Relaxed structures from a DFT study of Ru on Fe's site in Fe (Im-3m)

They can include metastable forms and reference structures, such as a clean host or a free molecule. Learned potentials proposed many of the starting structures, and made any amorphous part.

A periodic cell (Fe127Ru, net moment 284.3 μB), relaxed in RPBE:
128
Lattice="0 11.4422 0 11.4422 0 0 0 0 -11.4422" pbc="T T T"
Fe 1.45 1.45 -10.031
Fe 4.294 1.431 -10.012
Fe 7.148 1.431 -10.012
Fe 9.993 1.45 -10.031
Fe 1.431 4.294 -10.012
Fe 4.294 4.294 -10.013
Fe 7.148 4.294 -10.013
Fe 10.012 4.294 -10.012
Fe 1.431 7.148 -10.012
Fe 4.294 7.148 -10.013
Fe 7.148 7.148 -10.013
Fe 10.012 7.148 -10.012
Fe 1.45 9.993 -10.031
Fe 4.294 10.012 -10.012
Fe 7.148 10.012 -10.012
Fe 9.993 9.993 -10.031
Ru 0 0 -8.582
Fe 2.871 0 -8.582
Fe 5.721 0 -8.582
Fe 8.572 0 -8.582
Fe 0 2.871 -8.582
Fe 2.867 2.867 -8.582
Fe 5.721 2.863 -8.582
Fe 8.575 2.867 -8.582
Fe 0 5.721 -8.582
Fe 2.863 5.721 -8.582
Fe 5.721 5.721 -8.582
Fe 8.579 5.721 -8.582
Fe 0 8.572 -8.582
Fe 2.867 8.575 -8.582
Fe 5.721 8.579 -8.582
Fe 8.575 8.575 -8.582
Fe 4.294 1.431 -7.151
Fe 7.148 1.431 -7.151
Fe 1.431 4.294 -7.151
Fe 4.294 4.294 -7.15
Fe 7.148 4.294 -7.15
Fe 10.012 4.294 -7.151
Fe 1.431 7.148 -7.151
Fe 4.294 7.148 -7.15
Fe 7.148 7.148 -7.15
Fe 10.012 7.148 -7.151
Fe 4.294 10.012 -7.151
Fe 7.148 10.012 -7.151
Fe 1.45 1.45 -7.132
Fe 9.993 1.45 -7.132
Fe 1.45 9.993 -7.132
Fe 9.993 9.993 -7.132
Fe 0 0 -5.711
Fe 2.867 0 -5.714
Fe 5.721 0 -5.719
Fe 8.575 0 -5.714
Fe 0 2.867 -5.714
Fe 2.867 2.867 -5.715
Fe 5.721 2.862 -5.719
Fe 8.576 2.867 -5.715
Fe 0 5.721 -5.719
Fe 2.862 5.721 -5.719
Fe 5.721 5.721 -5.721
Fe 8.58 5.721 -5.719
Fe 0 8.575 -5.714
Fe 2.867 8.576 -5.715
Fe 5.721 8.58 -5.719
Fe 8.576 8.576 -5.715
Fe 1.431 1.431 -4.288
Fe 4.294 1.431 -4.288
Fe 7.148 1.431 -4.288
Fe 10.012 1.431 -4.288
Fe 1.431 4.294 -4.288
Fe 4.294 4.294 -4.287
Fe 7.148 4.294 -4.287
Fe 10.011 4.294 -4.288
Fe 1.431 7.148 -4.288
Fe 4.294 7.148 -4.287
Fe 7.148 7.148 -4.287
Fe 10.011 7.148 -4.288
Fe 1.431 10.012 -4.288
Fe 4.294 10.011 -4.288
Fe 7.148 10.011 -4.288
Fe 10.012 10.012 -4.288
Fe 0 0 -2.861
Fe 2.863 0 -2.861
Fe 5.721 0 -2.861
Fe 8.579 0 -2.861
Fe 0 2.863 -2.861
Fe 2.862 2.862 -2.861
Fe 5.721 2.861 -2.861
Fe 8.58 2.862 -2.861
Fe 0 5.721 -2.861
Fe 2.861 5.721 -2.861
Fe 5.721 5.721 -2.861
Fe 8.582 5.721 -2.861
Fe 0 8.579 -2.861
Fe 2.862 8.58 -2.861
Fe 5.721 8.582 -2.861
Fe 8.58 8.58 -2.861
Fe 1.431 1.431 -1.433
Fe 4.294 1.431 -1.433
Fe 7.148 1.431 -1.433
Fe 10.012 1.431 -1.433
Fe 1.431 4.294 -1.433
Fe 4.294 4.294 -1.434
Fe 7.148 4.294 -1.434
Fe 10.011 4.294 -1.433
Fe 1.431 7.148 -1.433
Fe 4.294 7.148 -1.434
Fe 7.148 7.148 -1.434
Fe 10.011 7.148 -1.433
Fe 1.431 10.012 -1.433
Fe 4.294 10.011 -1.433
Fe 7.148 10.011 -1.433
Fe 10.012 10.012 -1.433
Fe 0 0 -0.01
Fe 2.867 0 -0.007
Fe 5.721 0 -0.002
Fe 8.575 0 -0.007
Fe 0 2.867 -0.007
Fe 2.867 2.867 -0.006
Fe 5.721 2.862 -0.002
Fe 8.576 2.867 -0.006
Fe 0 5.721 -0.002
Fe 2.862 5.721 -0.002
Fe 5.721 5.721 0
Fe 8.58 5.721 -0.002
Fe 0 8.575 -0.007
Fe 2.867 8.576 -0.006
Fe 5.721 8.58 -0.002
Fe 8.576 8.576 -0.006

A periodic cell (Fe127Ru, net moment 267.2 μB), relaxed in PBEsol:
128
Lattice="0 11.1466 0 11.1466 0 0 0 0 -11.1466" pbc="T T T"
Fe 1.417 1.417 -9.777
Fe 4.183 1.394 -9.754
Fe 6.964 1.394 -9.754
Fe 9.73 1.417 -9.777
Fe 1.394 4.183 -9.754
Fe 4.183 4.183 -9.755
Fe 6.964 4.183 -9.755
Fe 9.752 4.183 -9.754
Fe 1.394 6.964 -9.754
Fe 4.183 6.964 -9.755
Fe 6.964 6.964 -9.755
Fe 9.752 6.964 -9.754
Fe 1.417 9.73 -9.777
Fe 9.73 9.73 -9.777
Fe 4.183 9.752 -9.754
Fe 6.964 9.752 -9.754
Ru 0 0 -8.36
Fe 2.795 0 -8.36
Fe 5.573 0 -8.36
Fe 8.351 0 -8.36
Fe 0 2.795 -8.36
Fe 2.795 2.795 -8.36
Fe 5.573 2.789 -8.36
Fe 8.352 2.795 -8.36
Fe 0 5.573 -8.36
Fe 2.789 5.573 -8.36
Fe 5.573 5.573 -8.36
Fe 8.358 5.573 -8.36
Fe 0 8.351 -8.36
Fe 2.795 8.352 -8.36
Fe 5.573 8.358 -8.36
Fe 8.352 8.352 -8.36
Fe 4.183 1.394 -6.966
Fe 6.964 1.394 -6.966
Fe 1.394 4.183 -6.966
Fe 4.183 4.183 -6.965
Fe 6.964 4.183 -6.965
Fe 9.752 4.183 -6.966
Fe 1.394 6.964 -6.966
Fe 4.183 6.964 -6.965
Fe 6.964 6.964 -6.965
Fe 9.752 6.964 -6.966
Fe 4.183 9.752 -6.966
Fe 6.964 9.752 -6.966
Fe 1.417 1.417 -6.943
Fe 9.73 1.417 -6.943
Fe 1.417 9.73 -6.943
Fe 9.73 9.73 -6.943
Fe 0 0 -5.565
Fe 2.795 0 -5.565
Fe 5.573 0 -5.571
Fe 8.352 0 -5.565
Fe 0 2.795 -5.565
Fe 2.795 2.795 -5.565
Fe 5.573 2.789 -5.571
Fe 8.352 2.795 -5.565
Fe 0 5.573 -5.571
Fe 2.789 5.573 -5.571
Fe 5.573 5.573 -5.573
Fe 8.358 5.573 -5.571
Fe 0 8.352 -5.565
Fe 2.795 8.352 -5.565
Fe 5.573 8.358 -5.571
Fe 8.352 8.352 -5.565
Fe 1.394 1.394 -4.177
Fe 4.183 1.395 -4.177
Fe 6.964 1.395 -4.177
Fe 9.752 1.394 -4.177
Fe 1.395 4.183 -4.177
Fe 4.184 4.184 -4.176
Fe 6.962 4.184 -4.176
Fe 9.752 4.183 -4.177
Fe 1.395 6.964 -4.177
Fe 4.184 6.962 -4.176
Fe 6.962 6.962 -4.176
Fe 9.752 6.964 -4.177
Fe 1.394 9.752 -4.177
Fe 4.183 9.752 -4.177
Fe 6.964 9.752 -4.177
Fe 9.752 9.752 -4.177
Fe 0 0 -2.787
Fe 2.789 0 -2.787
Fe 5.573 0 -2.787
Fe 8.358 0 -2.787
Fe 0 2.789 -2.787
Fe 2.789 2.789 -2.787
Fe 5.573 2.786 -2.787
Fe 8.358 2.789 -2.787
Fe 0 5.573 -2.787
Fe 2.786 5.573 -2.787
Fe 5.573 5.573 -2.787
Fe 8.36 5.573 -2.787
Fe 0 8.358 -2.787
Fe 2.789 8.358 -2.787
Fe 5.573 8.36 -2.787
Fe 8.358 8.358 -2.787
Fe 1.394 1.394 -1.396
Fe 4.183 1.395 -1.396
Fe 6.964 1.395 -1.396
Fe 9.752 1.394 -1.396
Fe 1.395 4.183 -1.396
Fe 4.184 4.184 -1.398
Fe 6.962 4.184 -1.398
Fe 9.752 4.183 -1.396
Fe 1.395 6.964 -1.396
Fe 4.184 6.962 -1.398
Fe 6.962 6.962 -1.398
Fe 9.752 6.964 -1.396
Fe 1.394 9.752 -1.396
Fe 4.183 9.752 -1.396
Fe 6.964 9.752 -1.396
Fe 9.752 9.752 -1.396
Fe 0 0 -0.009
Fe 2.795 0 -0.008
Fe 5.573 0 -0.002
Fe 8.352 0 -0.008
Fe 0 2.795 -0.008
Fe 2.795 2.795 -0.008
Fe 5.573 2.789 -0.002
Fe 8.352 2.795 -0.008
Fe 0 5.573 -0.002
Fe 2.789 5.573 -0.002
Fe 5.573 5.573 0
Fe 8.358 5.573 -0.002
Fe 0 8.352 -0.008
Fe 2.795 8.352 -0.008
Fe 5.573 8.358 -0.002
Fe 8.352 8.352 -0.008
